Relaxed structures from a DFT study of these cases:
- the reaction O-H* + HfCp(NMe2)3 → O-Hf(C5H5)(NMe2)2* + HNMe2 (HfCp(NMe2)3 = (cyclopentadienyl)tris(dimethylamido)hafnium) at a full inhibitor layer of aniline (bound by aniline + OH* → C6H6N* + H2O; 4.2 per nm²), less one molecule per cell, on amorphous HfO2 with 6.7 OH per nm²
- (cyclopentadienyl)tris(dimethylamido)hafnium adsorbed on a full inhibitor layer of aniline (bound by aniline + OH* → C6H6N* + H2O; 4.2 per nm²), less one molecule per cell, on amorphous HfO2 with 6.7 OH per nm²
- the reaction [C6H5N]H* + HfCp(NMe2)3 → [C6H5N]Hf(C5H5)(NMe2)2* + HNMe2 (HfCp(NMe2)3 = (cyclopentadienyl)tris(dimethylamido)hafnium) at a full inhibitor layer of aniline (bound by aniline + OH* → C6H6N* + H2O; 4.2 per nm²), less one molecule per cell, on amorphous HfO2 with 6.7 OH per nm²
- the reaction [C6H6N]* + HfCp(NMe2)3 → NMe2* + [C6H6N]Hf(C5H5)(NMe2)2 (HfCp(NMe2)3 = (cyclopentadienyl)tris(dimethylamido)hafnium) at a full inhibitor layer of aniline (bound by aniline + OH* → C6H6N* + H2O; 4.2 per nm²) on amorphous HfO2 with 6.7 OH per nm²
- the reaction O-H* + HfCp(NMe2)3 → O-Hf(C5H5)(NMe2)2* + HNMe2 (HfCp(NMe2)3 = (cyclopentadienyl)tris(dimethylamido)hafnium) at a full inhibitor layer of aniline (bound by aniline + OH* → C6H6N* + H2O; 4.2 per nm²) on amorphous HfO2 with 6.7 OH per nm²
- (cyclopentadienyl)tris(dimethylamido)hafnium adsorbed on a full inhibitor layer of aniline (bound by aniline + OH* → C6H6N* + H2O; 4.2 per nm²) on amorphous HfO2 with 6.7 OH per nm²

They can include metastable forms and reference structures, such as a clean host or a free molecule. Learned potentials proposed many of the starting structures, and made any amorphous part.

A slab (C41H62Hf29N8O58), relaxed in r2SCAN+rVV10 with the first 49 atoms held:
198
Lattice="11.0452 0 0 -0.3012 10.8186 0 0 0 35" pbc="T T F"
H 3.936 6.808 6
O 4.147 7.473 6.655
H 0.503 1.544 7.021
H 2.618 3.776 7.005
O 1.034 0.885 7.479
O 1.971 3.436 7.627
H 6.892 8.544 7.691
O 1.544 9.102 7.87
O 9.528 8.735 8.066
Hf 3.057 7.979 8.209
H 4.377 10.627 8.22
O 2.018 6.307 8.3
O 4.565 9.685 8.312
O 6.901 8.257 8.61
Hf -0.088 9.996 8.559
O 10.165 4.413 8.75
Hf 2.333 1.742 8.914
O 4.261 1.958 8.916
Hf 1.026 4.792 8.981
H 6.879 6.044 8.958
O 9.872 0.572 9.287
O 6.962 5.309 9.578
O 7.571 2.533 9.751
Hf 8.725 8.243 9.782
O 1.72 0.124 9.932
Hf 5.617 9.168 10.042
O 1.548 3.061 10.13
Hf 8.717 4.309 10.109
O 3.958 7.954 10.117
Hf 5.618 2.347 10.356
O 9.403 6.454 10.389
O 10.53 9.066 10.431
O 5.564 0.263 10.567
Hf 8.797 1.012 10.78
O 7.66 9.826 10.836
O 0.983 5.385 10.872
O 5.046 4.194 10.951
O 6.887 7.56 10.973
O 9.74 2.813 11.216
Hf 6.206 5.764 11.69
O 1.466 8.172 11.661
Hf 0.733 10.249 11.7
Hf -0.152 6.857 11.828
Hf 0.517 3.438 11.92
O 7.726 4.499 11.956
O 4.279 2.079 12.061
O 6.846 1.814 12.203
Hf 3.387 7.977 12.179
O 5.192 9.052 12.168
O 9.962 0.186 12.264
O 1 1.493 12.346
O 4.177 6.126 12.348
Hf 5.153 0.294 12.647
O 10.276 5.034 12.581
O 2.791 10.182 12.555
Hf 4.044 3.954 12.814
O 9.401 8.108 12.788
Hf 7.381 8.701 12.752
O 2.073 4.037 13.16
O 6.748 6.895 13.472
O 6.697 10.465 13.506
Hf 7.47 3.156 13.571
O 5.802 4.345 13.612
O 0.434 9.918 13.724
O 0.37 6.866 13.907
Hf 10.778 1.073 13.985
O -0.05 3.153 14.194
O 8.85 1.759 14.292
O 2.999 8.097 14.266
O 4.459 0.031 14.566
Hf 10.23 5.143 14.561
Hf 10.144 8.618 14.75
O 3.871 2.819 14.814
O 8.28 4.705 14.823
Hf 2.228 10.068 14.774
O 7.938 8.76 14.863
O 6.49 1.907 14.954
H 5.658 5.012 14.997
O 1.586 1.234 15.067
Hf 1.877 3.345 15.108
Hf 7.9 0.162 15.166
O 3.226 5.247 15.223
Hf 7.472 6.668 15.365
Hf 1.884 6.798 15.379
O 9.617 10.546 15.383
O 9.481 6.825 15.591
O 0.75 5.021 15.793
O 0.94 8.63 15.84
Hf 4.848 1.486 15.917
O 5.789 5.435 15.916
O 6.53 0.145 16.717
H 7.469 3.62 16.655
N 3.088 10.672 16.855
Hf 4.156 4.86 17.033
H 0.762 0.342 17.105
H 3.843 10.038 17.127
O 2.549 3.465 17.162
N 6.896 7.502 17.223
N 2.75 6.684 17.425
H 5.903 7.42 17.411
H 3.483 7.393 17.496
H 6.344 10.447 17.536
H 9.503 7.929 17.612
N 5.122 2.868 17.701
C 7.532 3.333 17.694
H 9.623 3.779 17.822
H 2.199 2.912 17.873
C 2.71 0.288 18.017
C 1.343 0.587 17.983
H 0.541 5.332 18.068
C 7.459 8.359 18.141
C 8.851 8.537 18.227
H 4.439 2.555 18.395
C 6.383 2.909 18.367
C 8.746 3.425 18.36
H 6.08 5.963 18.596
C 1.949 6.868 18.586
N 5.12 5.659 18.737
C 0.815 6.078 18.804
H 10.708 1.413 19.008
C 0.722 1.193 19.069
H 5.582 8.898 19.064
C 6.656 9.08 19.055
C 3.404 0.526 19.215
C 9.404 9.408 19.15
H 10.482 9.493 19.201
H 4.457 0.26 19.278
H 3.168 8.454 19.374
C 2.285 7.84 19.53
C 6.491 2.553 19.713
C 8.844 3.088 19.708
H 2.886 4.602 19.78
C 4.924 5.288 20.05
C 0.053 6.26 19.951
C 7.225 9.96 19.97
C 8.601 10.145 20.016
H 10.21 5.654 20.098
C 1.434 1.484 20.227
H 9.787 3.179 20.233
C 2.776 1.122 20.301
H 5.603 2.259 20.265
C 7.711 2.64 20.371
C 3.725 4.682 20.468
H 9.341 0.011 20.731
H 6.874 5.911 20.709
C 1.522 8.015 20.675
H 6.588 10.502 20.659
C 0.402 7.221 20.895
C 5.941 5.443 21.012
H 0.948 1.963 21.069
H 3.338 1.321 21.204
H 7.765 2.381 21.422
H 5.31 8.106 21.413
H 1.814 8.771 21.395
C 3.58 4.209 21.765
H -0.204 7.358 21.782
H 4.713 10.716 21.774
H 2.638 3.756 22.056
C 4.637 8.52 22.148
H 7.59 8.504 22.184
C 5.788 4.969 22.302
C 4.312 9.883 22.33
H 8.151 6.865 22.551
C 4.61 4.333 22.692
H 6.592 5.105 23.017
C 8.039 7.882 22.961
C 3.92 7.769 23.113
H 9.056 8.271 23.137
H 6.562 1.975 23.247
H 3.953 6.695 23.215
C 3.395 9.976 23.405
H 8.683 0.829 23.56
H 4.491 3.968 23.705
H 3.254 0.06 23.799
C 3.156 8.668 23.886
H 5.099 1.338 24.01
C 6.177 1.444 24.132
N 7.254 7.898 24.177
N 6.82 0.161 24.318
Hf 5.639 9.129 24.375
C 8.254 0.346 24.454
H 8.458 10.209 24.599
H 2.505 8.407 24.707
H 7.916 5.992 24.818
H 6.349 2.107 24.994
C 7.841 7.031 25.176
H 8.493 0.995 25.311
H 8.865 7.35 25.43
H 4.262 7.023 25.991
H 7.248 7.038 26.091
N 5.221 8.864 26.349
C 4.481 7.71 26.814
H 6.098 10.621 27.078
H 3.523 7.993 27.279
C 5.542 9.757 27.443
H 5.053 7.145 27.566
H 4.635 10.122 27.95
H 6.154 9.252 28.206

A slab (C41H62Hf29N8O58), relaxed in r2SCAN+rVV10 with the first 49 atoms held:
198
Lattice="11.0452 0 0 -0.3012 10.8186 0 0 0 35" pbc="T T F"
H 3.936 6.808 6
O 4.147 7.473 6.655
H 0.503 1.544 7.021
H 2.618 3.776 7.005
O 1.034 0.885 7.479
O 1.971 3.436 7.627
H 6.892 8.544 7.691
O 1.544 9.102 7.87
O 9.528 8.735 8.066
Hf 3.057 7.979 8.209
H 4.377 10.627 8.22
O 2.018 6.307 8.3
O 4.565 9.685 8.312
O 6.901 8.257 8.61
Hf -0.088 9.996 8.559
O 10.165 4.413 8.75
Hf 2.333 1.742 8.914
O 4.261 1.958 8.916
Hf 1.026 4.792 8.981
H 6.879 6.044 8.958
O 9.872 0.572 9.287
O 6.962 5.309 9.578
O 7.571 2.533 9.751
Hf 8.725 8.243 9.782
O 1.72 0.124 9.932
Hf 5.617 9.168 10.042
O 1.548 3.061 10.13
Hf 8.717 4.309 10.109
O 3.958 7.954 10.117
Hf 5.618 2.347 10.356
O 9.403 6.454 10.389
O 10.53 9.066 10.431
O 5.564 0.263 10.567
Hf 8.797 1.012 10.78
O 7.66 9.826 10.836
O 0.983 5.385 10.872
O 5.046 4.194 10.951
O 6.887 7.56 10.973
O 9.74 2.813 11.216
Hf 6.206 5.764 11.69
O 1.466 8.172 11.661
Hf 0.733 10.249 11.7
Hf -0.152 6.857 11.828
Hf 0.517 3.438 11.92
O 7.726 4.499 11.956
O 4.279 2.079 12.061
O 6.846 1.814 12.203
Hf 3.387 7.977 12.179
O 5.192 9.052 12.168
O 9.965 0.186 12.261
O 1.004 1.494 12.347
O 4.177 6.127 12.35
Hf 5.152 0.293 12.647
O 10.274 5.035 12.579
O 2.791 10.183 12.556
Hf 4.046 3.954 12.814
O 9.399 8.109 12.79
Hf 7.379 8.697 12.755
O 2.074 4.043 13.158
O 6.745 6.89 13.473
O 6.697 10.463 13.505
Hf 7.471 3.155 13.57
O 5.803 4.344 13.612
O 0.434 9.917 13.725
O 0.371 6.869 13.907
Hf 10.777 1.072 13.983
O -0.051 3.152 14.187
O 8.85 1.756 14.291
O 2.999 8.1 14.267
O 4.455 0.032 14.567
Hf 10.231 5.142 14.558
O 3.87 2.821 14.809
O 8.282 4.694 14.831
Hf 10.142 8.617 14.752
Hf 2.224 10.071 14.778
O 7.932 8.754 14.869
O 6.492 1.912 14.952
H 5.66 4.987 15.015
O 1.581 1.236 15.07
Hf 1.876 3.344 15.101
Hf 7.9 0.16 15.165
O 3.229 5.253 15.231
Hf 7.472 6.649 15.366
Hf 1.884 6.801 15.379
O 9.616 10.545 15.379
O 9.48 6.82 15.587
O 0.751 5.021 15.785
O 0.941 8.633 15.843
Hf 4.851 1.488 15.915
O 5.794 5.406 15.934
O 6.526 0.154 16.709
H 7.493 3.51 16.706
N 3.096 10.689 16.865
Hf 4.144 4.854 17.041
H 0.817 0.54 17.139
H 3.85 10.045 17.115
O 2.529 3.469 17.156
N 6.915 7.452 17.238
N 2.732 6.68 17.436
H 5.931 7.34 17.454
H 3.471 7.383 17.52
H 6.335 10.451 17.526
H 9.518 7.933 17.6
N 5.094 2.854 17.716
H 2.216 2.849 17.831
C 7.514 3.282 17.762
H 9.608 3.694 17.942
C 1.402 0.674 18.038
H 0.489 5.362 18.023
C 2.747 0.283 18.051
C 7.469 8.358 18.11
C 8.857 8.568 18.178
H 4.399 2.54 18.398
C 6.335 2.916 18.418
C 8.705 3.392 18.468
C 1.906 6.876 18.577
H 6.063 5.919 18.683
N 5.087 5.65 18.763
C 0.756 6.103 18.766
H 5.588 8.904 19.017
C 6.657 9.11 18.989
C 9.395 9.513 19.035
H 10.812 1.51 19.126
H 10.472 9.622 19.074
C 0.809 1.217 19.174
H 4.491 0.082 19.307
C 3.449 0.396 19.263
H 3.131 8.44 19.4
C 2.236 7.838 19.533
H 2.803 4.555 19.62
C 6.387 2.645 19.788
C 8.748 3.136 19.836
C 7.209 10.073 19.827
C 8.58 10.295 19.847
C -0.027 6.288 19.899
H 10.12 5.692 20.024
C 4.773 5.339 20.07
H 5.472 2.395 20.317
C 2.843 0.911 20.401
C 1.521 1.344 20.36
H 9.676 3.239 20.387
C 3.553 4.715 20.391
H 9.305 0.225 20.504
C 7.581 2.757 20.486
H 6.557 10.655 20.468
C 1.45 8.018 20.661
H 6.625 6.055 20.906
C 0.317 7.237 20.855
C 5.675 5.575 21.125
H 1.05 1.753 21.245
H 3.408 0.973 21.323
H 1.733 8.769 21.389
H 5.509 8.687 21.46
H 7.589 2.569 21.555
C 3.266 4.322 21.689
H 10.743 7.378 21.732
H 2.312 3.851 21.896
H 8.256 7.791 21.948
C 4.885 9.094 22.242
H 5.785 0.424 22.351
C 5.388 5.164 22.416
H 7.817 9.413 22.487
C 4.184 4.526 22.714
C 4.871 10.427 22.71
C 8.23 8.459 22.826
H 3.754 7.296 22.894
C 3.967 8.348 23.021
H 9.274 8.651 23.122
H 6.111 5.352 23.201
H 3.96 4.212 23.727
H 8.187 5.941 23.676
C 3.936 10.506 23.776
N 7.458 7.915 23.922
C 3.371 9.224 23.958
H 4.005 0.568 24.355
C 8.065 6.719 24.449
H 6.013 1.545 24.503
Hf 5.845 8.998 24.571
H 7.762 1.768 24.658
H 2.639 8.953 24.704
H 9.073 6.919 24.85
C 6.876 1.303 25.121
H 4.555 6.412 25.075
H 7.461 6.304 25.258
N 6.744 10.696 25.265
H 9.146 0.002 25.549
C 7.946 10.416 26.039
H 6.739 1.793 26.097
C 4.625 6.718 26.124
H 8.094 9.339 26.163
N 5.321 7.982 26.251
H 3.601 6.768 26.526
H 5.148 5.914 26.662
H 8.189 0.043 27.042
C 5.416 8.399 27.632
H 5.914 9.366 27.706
H 4.423 8.494 28.096
H 5.985 7.674 28.234

A slab (C41H62Hf29N8O58), relaxed in r2SCAN+rVV10 with the first 49 atoms held:
198
Lattice="11.0452 0 0 -0.3012 10.8186 0 0 0 35" pbc="T T F"
H 3.936 6.808 6
O 4.147 7.473 6.655
H 0.503 1.544 7.021
H 2.618 3.776 7.005
O 1.034 0.885 7.479
O 1.971 3.436 7.627
H 6.892 8.544 7.691
O 1.544 9.102 7.87
O 9.528 8.735 8.066
Hf 3.057 7.979 8.209
H 4.377 10.627 8.22
O 2.018 6.307 8.3
O 4.565 9.685 8.311
O 6.901 8.257 8.61
Hf -0.088 9.996 8.559
O 10.165 4.413 8.75
Hf 2.333 1.742 8.914
O 4.261 1.958 8.916
Hf 1.026 4.792 8.981
H 6.879 6.044 8.958
O 9.872 0.572 9.287
O 6.962 5.309 9.578
O 7.571 2.533 9.751
Hf 8.725 8.243 9.782
O 1.72 0.124 9.932
Hf 5.617 9.168 10.042
O 1.548 3.061 10.13
Hf 8.717 4.309 10.109
O 3.958 7.954 10.117
Hf 5.618 2.347 10.356
O 9.403 6.454 10.389
O 10.53 9.066 10.431
O 5.564 0.263 10.567
Hf 8.797 1.012 10.78
O 7.66 9.826 10.836
O 0.983 5.385 10.872
O 5.046 4.194 10.951
O 6.887 7.56 10.973
O 9.74 2.813 11.216
Hf 6.206 5.764 11.69
O 1.466 8.172 11.661
Hf 0.733 10.249 11.7
Hf -0.152 6.857 11.828
Hf 0.517 3.438 11.92
O 7.726 4.499 11.956
O 4.279 2.079 12.061
O 6.846 1.814 12.203
Hf 3.387 7.977 12.179
O 5.192 9.052 12.168
O 9.966 0.186 12.261
O 1.003 1.495 12.347
O 4.179 6.126 12.35
Hf 5.151 0.293 12.647
O 10.274 5.034 12.58
O 2.791 10.183 12.557
Hf 4.046 3.954 12.813
O 9.398 8.11 12.791
Hf 7.379 8.694 12.756
O 2.074 4.04 13.157
O 6.746 6.887 13.473
O 6.699 10.461 13.504
Hf 7.473 3.154 13.569
O 5.803 4.341 13.615
O 0.434 9.918 13.725
O 0.372 6.868 13.905
Hf 10.778 1.072 13.983
O -0.05 3.152 14.191
O 8.852 1.758 14.291
O 3 8.1 14.264
O 4.457 0.029 14.569
Hf 10.233 5.141 14.559
O 3.872 2.821 14.817
O 8.284 4.695 14.83
Hf 10.142 8.617 14.752
Hf 2.223 10.075 14.779
O 7.93 8.749 14.873
O 6.493 1.908 14.95
H 5.669 4.984 15.003
O 1.582 1.234 15.069
Hf 1.877 3.348 15.102
Hf 7.9 0.16 15.164
O 3.225 5.249 15.219
Hf 7.478 6.649 15.368
Hf 1.885 6.803 15.375
O 9.615 10.543 15.376
O 9.486 6.819 15.585
O 0.751 5.022 15.79
O 0.941 8.633 15.841
Hf 4.855 1.486 15.916
O 5.798 5.405 15.926
O 6.529 0.147 16.71
H 7.494 3.509 16.69
N 3.096 10.695 16.869
Hf 4.15 4.848 17.024
H 3.847 10.046 17.117
H 0.835 0.599 17.15
O 2.531 3.475 17.158
N 6.946 7.427 17.26
N 2.761 6.696 17.416
H 5.963 7.319 17.484
H 3.515 7.385 17.473
H 6.352 10.457 17.533
H 9.552 7.913 17.596
N 5.103 2.847 17.714
C 7.52 3.294 17.749
H 2.226 2.838 17.821
H 9.608 3.736 17.921
H 0.473 5.475 18.038
C 2.757 0.292 18.059
C 1.421 0.71 18.052
C 7.507 8.343 18.118
C 8.897 8.555 18.171
H 4.412 2.537 18.401
C 6.345 2.925 18.411
C 8.71 3.429 18.451
C 1.972 6.916 18.578
H 6.057 5.866 18.691
N 5.074 5.619 18.764
C 0.791 6.195 18.784
H 5.636 8.902 19.032
C 6.705 9.108 18.994
C 9.443 9.517 19.004
H 10.52 9.629 19.028
H 10.846 1.566 19.149
C 0.837 1.25 19.195
H 4.499 0.052 19.312
C 3.462 0.381 19.273
H 3.285 8.412 19.386
C 2.367 7.851 19.535
H 2.787 4.521 19.626
C 6.402 2.672 19.785
C 8.759 3.193 19.823
C 7.264 10.086 19.81
C 8.633 10.314 19.808
C 0.043 6.402 19.936
C 4.739 5.348 20.075
H 10.164 5.849 20.074
H 5.49 2.419 20.318
H 9.359 0.262 20.443
C 2.864 0.889 20.418
C 1.549 1.345 20.383
H 9.686 3.317 20.371
C 3.517 4.733 20.403
H 6.622 10.681 20.446
C 7.597 2.807 20.48
C 1.616 8.053 20.684
H 6.584 6.081 20.894
C 0.452 7.323 20.895
C 5.626 5.627 21.132
H 3.431 0.93 21.341
H 1.085 1.749 21.275
H 1.947 8.784 21.413
H 5.468 8.92 21.416
H 7.611 2.633 21.551
H 8.437 8.03 21.575
C 3.201 4.42 21.716
H -0.138 7.485 21.787
H 2.243 3.959 21.93
H 5.946 0.699 22.175
C 4.976 9.381 22.259
C 5.309 5.298 22.44
H 9.728 9.952 22.474
H 7.194 7.301 22.609
C 8.161 7.811 22.618
C 4.093 4.69 22.749
C 5.07 10.742 22.662
H 8.9 7.096 23.019
H 6.016 5.521 23.234
H 3.899 7.66 23.156
C 4.148 8.711 23.188
N 8.091 9.009 23.429
C 9.363 9.692 23.48
C 4.591 0.085 23.831
H 3.845 4.442 23.774
H 10.139 9.058 23.944
H 9.279 10.608 24.068
C 3.727 9.652 24.158
Hf 6.316 9.397 24.347
H 4.471 1 24.391
H 6.684 1.8 24.407
H 3.093 9.452 25.009
C 7.181 1.544 25.345
H 8.187 1.991 25.319
N 7.255 0.113 25.53
H 8.24 7.497 25.548
N 6.14 7.695 25.49
H 4.982 5.934 25.63
H 7.353 5.96 25.573
H 4.054 7.441 25.645
C 7.343 7.004 25.927
C 4.981 6.979 25.98
H 6.634 2.038 26.165
H 9.005 0.187 26.718
C 7.675 10.614 26.749
H 7.73 9.534 26.901
H 7.41 6.967 27.026
H 4.964 6.946 27.08
H 7.487 0.231 27.634

A slab (C41H62Hf29N8O58), relaxed in r2SCAN+rVV10 with the first 49 atoms held:
198
Lattice="11.0452 0 0 -0.3012 10.8186 0 0 0 35" pbc="T T F"
H 3.936 6.808 6
O 4.147 7.473 6.655
H 0.503 1.544 7.021
H 2.618 3.776 7.005
O 1.034 0.885 7.479
O 1.971 3.436 7.627
H 6.892 8.544 7.691
O 1.544 9.102 7.869
O 9.528 8.735 8.066
Hf 3.057 7.979 8.209
H 4.377 10.627 8.22
O 2.018 6.307 8.3
O 4.565 9.685 8.311
O 6.901 8.257 8.61
Hf -0.088 9.996 8.559
O 10.165 4.413 8.75
Hf 2.333 1.742 8.914
O 4.261 1.958 8.916
Hf 1.026 4.792 8.981
H 6.879 6.044 8.958
O 9.872 0.572 9.287
O 6.962 5.309 9.578
O 7.571 2.533 9.751
Hf 8.725 8.243 9.782
O 1.72 0.124 9.932
Hf 5.617 9.168 10.042
O 1.548 3.061 10.13
Hf 8.717 4.309 10.109
O 3.958 7.954 10.117
Hf 5.618 2.347 10.356
O 9.403 6.454 10.389
O 10.53 9.066 10.431
O 5.564 0.263 10.567
Hf 8.797 1.012 10.78
O 7.66 9.826 10.836
O 0.983 5.385 10.872
O 5.046 4.194 10.951
O 6.887 7.56 10.973
O 9.74 2.813 11.216
Hf 6.206 5.764 11.69
O 1.466 8.172 11.661
Hf 0.733 10.249 11.7
Hf -0.152 6.857 11.828
Hf 0.517 3.438 11.92
O 7.726 4.499 11.956
O 4.279 2.079 12.061
O 6.846 1.814 12.203
Hf 3.387 7.977 12.179
O 5.192 9.052 12.168
O 9.97 0.18 12.252
O 1.005 1.501 12.379
O 4.128 6.139 12.358
O 10.304 5.047 12.621
O 2.784 10.161 12.594
Hf 5.178 0.324 12.656
Hf 3.996 3.95 12.732
O 9.396 8.097 12.786
Hf 7.359 8.704 12.756
O 2.036 4.104 13.207
O 6.737 6.91 13.429
O 5.758 4.385 13.514
O 6.654 10.464 13.549
Hf 7.398 3.192 13.621
O 0.419 9.891 13.737
O 0.417 6.895 13.937
Hf 10.708 1.053 13.989
O 8.787 1.747 14.274
O -0.072 3.115 14.265
O 3.004 8.073 14.336
O 4.379 0.27 14.538
O 3.844 2.984 14.603
Hf 10.309 5.124 14.589
O 8.321 4.734 14.746
Hf 10.072 8.603 14.735
Hf 2.244 10.144 14.74
O 7.922 8.741 14.852
O 1.542 1.152 15.095
O 6.421 2.016 15.055
Hf 1.912 3.183 15.145
H 5.467 5.15 15.065
Hf 7.834 0.193 15.206
Hf 7.431 6.634 15.341
O 9.561 10.541 15.376
Hf 1.811 6.978 15.485
O 9.537 6.806 15.609
O 1.04 5.013 15.673
O 5.71 5.672 15.854
O 0.904 8.643 15.93
Hf 4.673 1.72 15.978
O 6.435 0.072 16.692
H 6.999 4.223 16.711
H 4.062 10.104 16.812
N 3.198 10.649 16.781
O 2.983 2.963 16.922
H 9.428 4.552 17.09
N 3.031 6.091 17.259
N 6.982 7.425 17.255
C 7.531 3.62 17.433
H 3.871 6.667 17.353
H 1.064 0.629 17.541
H 6.071 7.072 17.526
H 9.453 8.487 17.489
H 6.279 10.338 17.476
C 8.898 3.765 17.62
H 0.841 4.761 17.945
N 5.4 2.579 17.976
C 3.056 0.04 18.092
C 6.802 2.693 18.176
C 2.065 6.505 18.236
C 7.422 8.308 18.202
C 8.734 8.813 18.232
C 1.763 0.499 18.36
Hf 3.807 4.183 18.382
H 6.223 5.218 18.366
C 9.574 2.979 18.54
C 0.941 5.698 18.477
H 5.06 1.843 18.606
H 10.638 3.101 18.703
H 3.073 8.312 18.8
N 5.428 5.36 18.984
C 2.193 7.699 18.951
H 4.639 10.305 18.974
C 7.492 1.887 19.081
H 5.541 8.341 19.238
C 6.557 8.723 19.24
C 3.638 10.676 19.167
C 8.856 2.045 19.272
C 9.167 9.594 19.292
H 10.195 9.935 19.291
C -0.046 6.108 19.363
H 10.143 5.469 19.537
H 6.964 1.127 19.645
C 1.387 0.773 19.662
C 1.203 8.103 19.83
H 0.383 1.123 19.853
H 7.921 5.197 19.904
H 9.351 1.454 20.027
C 0.072 7.318 20.028
O 3.119 3.797 20.136
C 5.895 5.862 20.187
C 7.014 9.462 20.317
H 1.324 9.032 20.37
C 8.334 9.893 20.365
C 3.544 0.107 20.471
H 5.397 2.496 20.613
H 0.564 3.202 20.577
C 7.245 5.733 20.563
C 2.262 0.578 20.73
H 10.337 7.643 20.704
H 4 6.674 20.774
C 5.033 6.535 21.069
H 6.336 9.685 21.135
H 8.695 10.469 21.209
H 3.934 10.732 21.282
H 1.963 6.205 21.373
H 6.854 3.058 21.463
C 5.843 2.665 21.59
C 0.257 3.151 21.621
H 1.938 0.746 21.749
C 7.703 6.268 21.755
H 5.106 4.505 21.875
H 10.934 0.944 21.96
H 10.803 5.303 21.997
H 8.745 6.143 22.02
H 5.913 1.714 22.119
Hf 2.611 3.523 22.132
C 10.706 1.971 22.208
N 4.995 3.601 22.34
C 10.651 4.268 22.258
C 5.501 7.056 22.268
C 2.058 6.42 22.438
H 2.742 7.274 22.546
C 6.84 6.933 22.621
H 1.069 6.748 22.792
H 4.814 7.576 22.928
H 4.428 0.884 23.205
C 9.818 2.368 23.188
C 9.79 3.789 23.229
N 2.513 5.255 23.156
N 2.792 2.132 23.607
H 7.206 7.348 23.552
C 5.52 3.786 23.706
H 6.6 3.96 23.68
H 2.991 0.037 23.799
H 9.269 1.706 23.848
C 3.583 0.964 23.888
H 9.196 4.394 23.902
H 5.035 4.646 24.16
H 5.308 2.9 24.302
H 1.082 3.128 24.373
H 1.095 1.396 24.645
C 1.74 2.282 24.603
C 2.552 5.5 24.58
H 3.202 6.357 24.811
H 3.983 0.983 24.913
H 1.549 5.733 24.969
H 2.933 4.633 25.119
H 2.17 2.446 25.603
